Relaxed structures: P63mc AlN(10-10) on I4/mmm Ca4P2O(110)

6 cells of AlN(10-10) on 2 of Ca4P2O(110), with [1-210] along [1-10]; the film is strained by +2.2% and +0.6% in the plane and −0.8% along its normal. The learned potential PET-MAD placed the film on the substrate, for up to three pairs of terminations. DFT then relaxed up to 6 Å on each side of the interface, with the rest of the substrate held and the rest of the film rigid, and the same atoms of each slab alone.

The interface (84 Al, 48 Ca, 84 N, 12 O and 24 P atoms), relaxed in r2SCAN+rVV10:
252
Lattice="6.3398 0 0 0 15.0082 0 0 0 50.4" pbc="T T F"
Ca 1.173 -0.001 6.808
Ca 4.343 7.503 6.808
O 6.203 7.495 8.007
O 3.033 14.999 8.007
P 0.123 2.134 8.261
Ca 3.238 2.547 8.321
Ca 0.074 4.956 8.322
P 3.293 5.366 8.267
P 3.293 9.638 8.261
Ca 0.068 10.051 8.321
Ca 3.244 12.461 8.322
P 0.124 12.87 8.267
Ca 4.891 -0.001 9.432
Ca 1.722 7.503 9.432
Ca 4.874 7.5 9.824
Ca 1.704 15.005 9.824
O 6.329 0.001 11.25
O 3.159 7.505 11.25
P 3.214 2.049 11.29
Ca 6.321 2.568 11.292
Ca 3.15 4.932 11.294
P 0.045 5.453 11.294
P 0.044 9.553 11.29
Ca 3.151 10.072 11.292
Ca 6.32 12.436 11.294
P 3.215 12.957 11.294
Ca 1.585 0 12.832
Ca 4.755 0 12.832
Ca 1.585 7.504 12.832
Ca 4.755 7.504 12.832
O 3.17 0 14.417
P 0 2.041 14.417
Ca 3.17 2.6 14.417
Ca 0 4.904 14.417
P 3.17 5.463 14.417
O 0 7.504 14.417
P 3.17 9.545 14.417
Ca 0 10.104 14.417
Ca 3.17 12.408 14.417
P 0 12.967 14.417
Ca 1.585 0 16.002
Ca 4.755 0 16.002
Ca 1.585 7.504 16.002
Ca 4.755 7.504 16.002
O 0 0 17.587
P 3.17 2.041 17.587
Ca 0 2.6 17.587
Ca 3.17 4.904 17.587
P 0 5.463 17.587
O 3.17 7.504 17.587
P 0 9.545 17.587
Ca 3.17 10.104 17.587
Ca 0 12.408 17.587
P 3.17 12.967 17.587
Ca 1.585 0 19.172
Ca 4.755 0 19.172
Ca 1.585 7.504 19.172
Ca 4.755 7.504 19.172
Ca 0.013 4.772 20.44
P 3.168 5.492 20.548
Ca 3.083 12.329 20.541
P 0.102 12.839 20.611
P 6.329 1.945 20.654
Ca 6.327 10.038 20.707
O 0.001 7.693 20.761
P 3.154 9.494 20.914
O 3.171 14.738 20.907
Ca 3.274 2.734 21.071
Ca 4.996 14.572 22.194
Ca 1.592 7.318 22.27
Ca 4.778 7.399 22.318
Ca 1.72 14.642 22.741
P 6.279 5.213 23.126
Ca 0.268 2.544 23.473
O 6.257 0.363 23.747
P 6.286 8.837 24.224
P 3.172 2.702 24.309
Ca 2.996 9.862 24.315
P 3.367 12.81 24.372
Ca 4.106 5.337 24.806
Ca 6.126 11.454 24.846
O 3 7.593 24.983
Ca 4.524 0.382 25.137
Ca 1.081 6.323 25.218
Al 2.862 3.25 26.737
Al 2.925 8.232 26.734
Al 6.037 8.533 26.749
N 2.879 10.108 26.795
Al 2.901 13.351 26.781
N 2.857 5.153 26.888
N 6.024 5.166 26.886
N 6.037 10.361 26.943
N 2.925 0.177 26.984
N 5.983 0.181 27.026
Al 6.013 3.372 27.14
Al 6.02 13.424 27.316
N 1.267 7.652 27.575
N 4.512 7.706 27.636
Al 1.314 0.757 27.671
N 1.286 2.677 27.687
Al 4.444 5.801 27.737
Al 1.344 10.765 27.676
Al 4.405 10.773 27.694
N 1.331 12.698 27.68
N 4.424 2.679 27.751
Al 1.302 5.726 27.806
N 4.407 12.684 27.769
Al 4.414 0.777 27.886
Al 1.288 8.285 29.44
N 1.288 0.192 29.542
Al 1.301 3.265 29.531
N 4.452 5.205 29.546
Al 4.465 8.296 29.466
N 1.302 10.185 29.503
N 4.444 10.19 29.525
Al 1.329 13.295 29.541
N 4.449 0.168 29.641
Al 4.43 3.306 29.551
N 1.283 5.173 29.577
Al 4.418 13.273 29.581
N 2.87 7.695 30.349
Al 2.853 0.775 30.42
Al 6.053 0.774 30.412
N 2.865 2.684 30.395
N 6.037 2.692 30.376
Al 2.873 5.796 30.41
Al 6.035 5.796 30.41
N 6.05 7.699 30.36
Al 2.869 10.75 30.394
Al 6.046 10.764 30.366
N 2.861 12.666 30.412
N 6.053 12.69 30.367
N 2.87 0.185 32.194
N 6.04 0.185 32.194
Al 2.87 3.279 32.186
Al 6.04 3.279 32.186
N 2.87 5.188 32.194
N 6.04 5.188 32.194
Al 2.87 8.281 32.186
Al 6.04 8.281 32.186
N 2.87 10.191 32.194
N 6.04 10.191 32.194
Al 2.87 13.284 32.186
Al 6.04 13.284 32.186
Al 1.284 0.778 33.064
Al 4.454 0.778 33.064
N 1.285 2.687 33.055
N 4.455 2.687 33.055
Al 1.284 5.78 33.064
Al 4.454 5.78 33.064
N 1.285 7.69 33.055
N 4.455 7.69 33.055
Al 1.284 10.783 33.064
Al 4.454 10.783 33.064
N 1.285 12.693 33.055
N 4.455 12.693 33.055
Al 1.285 3.279 34.85
Al 4.455 3.279 34.85
Al 1.285 8.281 34.85
Al 4.455 8.281 34.85
Al 1.285 13.284 34.85
Al 4.455 13.284 34.85
N 1.285 0.185 34.859
N 4.455 0.185 34.859
N 1.285 5.188 34.859
N 4.455 5.188 34.859
N 1.285 10.191 34.859
N 4.455 10.191 34.859
Al 2.87 0.778 35.728
Al 6.039 0.778 35.728
N 2.87 2.687 35.72
N 6.04 2.687 35.72
Al 2.87 5.78 35.728
Al 6.039 5.78 35.728
N 2.87 7.69 35.72
N 6.04 7.69 35.72
Al 2.87 10.783 35.728
Al 6.039 10.783 35.728
N 2.87 12.693 35.72
N 6.04 12.693 35.72
N 2.87 0.185 37.523
N 6.04 0.185 37.523
Al 2.87 3.279 37.514
Al 6.04 3.279 37.514
N 2.87 5.188 37.523
N 6.04 5.188 37.523
Al 2.87 8.281 37.514
Al 6.04 8.281 37.514
N 2.87 10.191 37.523
N 6.04 10.191 37.523
Al 2.87 13.284 37.514
Al 6.04 13.284 37.514
Al 1.284 0.778 38.393
Al 4.454 0.778 38.393
N 1.285 2.687 38.384
N 4.455 2.687 38.384
Al 1.284 5.78 38.393
Al 4.454 5.78 38.393
N 1.285 7.69 38.384
N 4.455 7.69 38.384
Al 1.284 10.783 38.393
Al 4.454 10.783 38.393
N 1.285 12.693 38.384
N 4.455 12.693 38.384
N 1.285 0.178 40.193
N 4.455 0.178 40.193
Al 1.285 3.265 40.185
Al 4.455 3.265 40.185
N 1.285 5.181 40.193
N 4.455 5.181 40.193
Al 1.285 8.268 40.185
Al 4.455 8.268 40.185
N 1.285 10.183 40.193
N 4.455 10.183 40.193
Al 1.285 13.27 40.185
Al 4.455 13.27 40.185
Al 2.87 0.789 41.012
Al 6.04 0.789 41.012
N 2.87 2.685 41.036
N 6.039 2.685 41.036
Al 2.87 5.792 41.012
Al 6.04 5.792 41.012
N 2.87 7.687 41.036
N 6.039 7.687 41.036
Al 2.87 10.794 41.012
Al 6.04 10.794 41.012
N 2.87 12.69 41.036
N 6.039 12.69 41.036
N 2.869 0.156 42.868
N 6.039 0.156 42.868
Al 2.869 3.245 42.913
Al 6.039 3.245 42.913
N 2.869 5.159 42.868
N 6.039 5.159 42.868
Al 2.869 8.248 42.913
Al 6.039 8.248 42.913
N 2.869 10.161 42.868
N 6.039 10.161 42.868
Al 2.869 13.251 42.913
Al 6.039 13.251 42.913
Al 1.284 0.897 43.46
Al 4.453 0.897 43.46
Al 1.284 5.899 43.46
Al 4.453 5.899 43.46
Al 1.284 10.902 43.46
Al 4.453 10.902 43.46
N 1.284 2.655 43.638
N 4.454 2.655 43.638
N 1.284 7.657 43.638
N 4.454 7.657 43.638
N 1.284 12.66 43.638
N 4.454 12.66 43.638

The strained slab of P63mc AlN(10-10) alone (84 Al and 84 N atoms), relaxed in r2SCAN+rVV10:
168
Lattice="6.3398 0 0 0 15.0082 0 0 0 30.24" pbc="T T F"
N 2.872 0.22 6.767
N 6.042 0.22 6.767
N 2.872 5.223 6.767
N 6.042 5.223 6.767
N 2.872 10.226 6.767
N 6.042 10.226 6.767
Al 2.872 3.466 6.947
Al 6.042 3.466 6.947
Al 2.872 8.469 6.947
Al 6.042 8.469 6.947
Al 2.872 13.471 6.947
Al 6.042 13.471 6.947
Al 1.287 0.81 7.488
Al 4.457 0.81 7.488
N 1.287 2.724 7.546
N 4.457 2.724 7.546
Al 1.287 5.813 7.488
Al 4.457 5.813 7.488
N 1.287 7.727 7.546
N 4.457 7.727 7.545
Al 1.287 10.816 7.488
Al 4.457 10.816 7.488
N 1.287 12.729 7.545
N 4.457 12.729 7.545
N 1.287 0.251 9.369
N 4.457 0.251 9.369
Al 1.287 3.358 9.389
Al 4.457 3.358 9.389
N 1.287 5.254 9.369
N 4.457 5.254 9.369
Al 1.287 8.361 9.389
Al 4.457 8.361 9.389
N 1.287 10.257 9.369
N 4.457 10.257 9.369
Al 1.287 13.364 9.389
Al 4.457 13.364 9.389
Al 2.872 0.832 10.215
Al 6.042 0.832 10.215
N 2.872 2.749 10.216
N 6.042 2.749 10.216
Al 2.872 5.835 10.215
Al 6.042 5.835 10.215
N 2.872 7.752 10.216
N 6.042 7.752 10.216
Al 2.872 10.838 10.215
Al 6.042 10.838 10.215
N 2.872 12.755 10.216
N 6.042 12.755 10.216
N 2.872 0.255 12.025
N 6.042 0.255 12.025
Al 2.872 3.348 12.017
Al 6.042 3.348 12.017
N 2.872 5.258 12.025
N 6.042 5.258 12.025
Al 2.872 8.351 12.017
Al 6.042 8.351 12.017
N 2.872 10.26 12.025
N 6.042 10.26 12.025
Al 2.872 13.354 12.017
Al 6.042 13.354 12.017
Al 1.286 0.847 12.895
Al 4.456 0.847 12.895
N 1.287 2.757 12.886
N 4.457 2.757 12.886
Al 1.286 5.85 12.895
Al 4.456 5.85 12.895
N 1.287 7.759 12.886
N 4.457 7.759 12.886
Al 1.286 10.853 12.895
Al 4.456 10.853 12.895
N 1.287 12.762 12.886
N 4.457 12.762 12.886
N 1.287 0.255 14.69
N 4.457 0.255 14.69
Al 1.287 3.348 14.681
Al 4.457 3.348 14.681
N 1.287 5.258 14.69
N 4.457 5.258 14.69
Al 1.287 8.351 14.681
Al 4.457 8.351 14.681
N 1.287 10.26 14.69
N 4.457 10.26 14.69
Al 1.287 13.354 14.681
Al 4.457 13.354 14.681
Al 2.871 0.847 15.559
Al 6.041 0.847 15.559
N 2.872 2.757 15.55
N 6.042 2.757 15.55
Al 2.871 5.85 15.559
Al 6.041 5.85 15.559
N 2.872 7.759 15.55
N 6.042 7.759 15.55
Al 2.871 10.853 15.559
Al 6.041 10.853 15.559
N 2.872 12.762 15.55
N 6.042 12.762 15.55
Al 2.872 3.348 17.345
Al 6.042 3.348 17.345
Al 2.872 8.351 17.345
Al 6.042 8.351 17.345
Al 2.872 13.354 17.345
Al 6.042 13.354 17.345
N 2.872 0.255 17.354
N 6.042 0.255 17.354
N 2.872 5.258 17.354
N 6.042 5.258 17.354
N 2.872 10.26 17.354
N 6.042 10.26 17.354
Al 1.286 0.847 18.224
Al 4.456 0.847 18.224
N 1.287 2.757 18.215
N 4.457 2.757 18.215
Al 1.286 5.85 18.224
Al 4.456 5.85 18.224
N 1.287 7.759 18.215
N 4.457 7.759 18.215
Al 1.286 10.853 18.224
Al 4.456 10.853 18.224
N 1.287 12.762 18.215
N 4.457 12.762 18.215
N 1.287 0.247 20.024
N 4.457 0.247 20.024
Al 1.286 3.334 20.016
Al 4.456 3.334 20.016
N 1.287 5.25 20.024
N 4.457 5.25 20.024
Al 1.286 8.337 20.016
Al 4.456 8.337 20.016
N 1.287 10.253 20.024
N 4.457 10.253 20.024
Al 1.286 13.34 20.016
Al 4.456 13.34 20.016
Al 2.872 0.859 20.843
Al 6.041 0.859 20.843
Al 2.872 5.861 20.843
Al 6.041 5.861 20.843
Al 2.872 10.864 20.843
Al 6.041 10.864 20.843
N 2.871 2.754 20.867
N 6.041 2.754 20.867
N 2.871 7.757 20.867
N 6.041 7.757 20.867
N 2.871 12.76 20.867
N 6.041 12.76 20.867
N 2.871 0.226 22.699
N 6.041 0.226 22.699
Al 2.871 3.315 22.744
Al 6.041 3.315 22.744
N 2.871 5.228 22.699
N 6.041 5.228 22.699
Al 2.871 8.317 22.744
Al 6.041 8.317 22.744
N 2.871 10.231 22.699
N 6.041 10.231 22.699
Al 2.871 13.32 22.744
Al 6.041 13.32 22.744
Al 1.285 0.966 23.291
Al 4.455 0.966 23.291
Al 1.285 5.969 23.291
Al 4.455 5.969 23.291
Al 1.285 10.972 23.291
Al 4.455 10.972 23.291
N 1.286 2.724 23.468
N 4.455 2.724 23.468
N 1.286 7.727 23.468
N 4.455 7.727 23.468
N 1.286 12.73 23.468
N 4.455 12.73 23.468
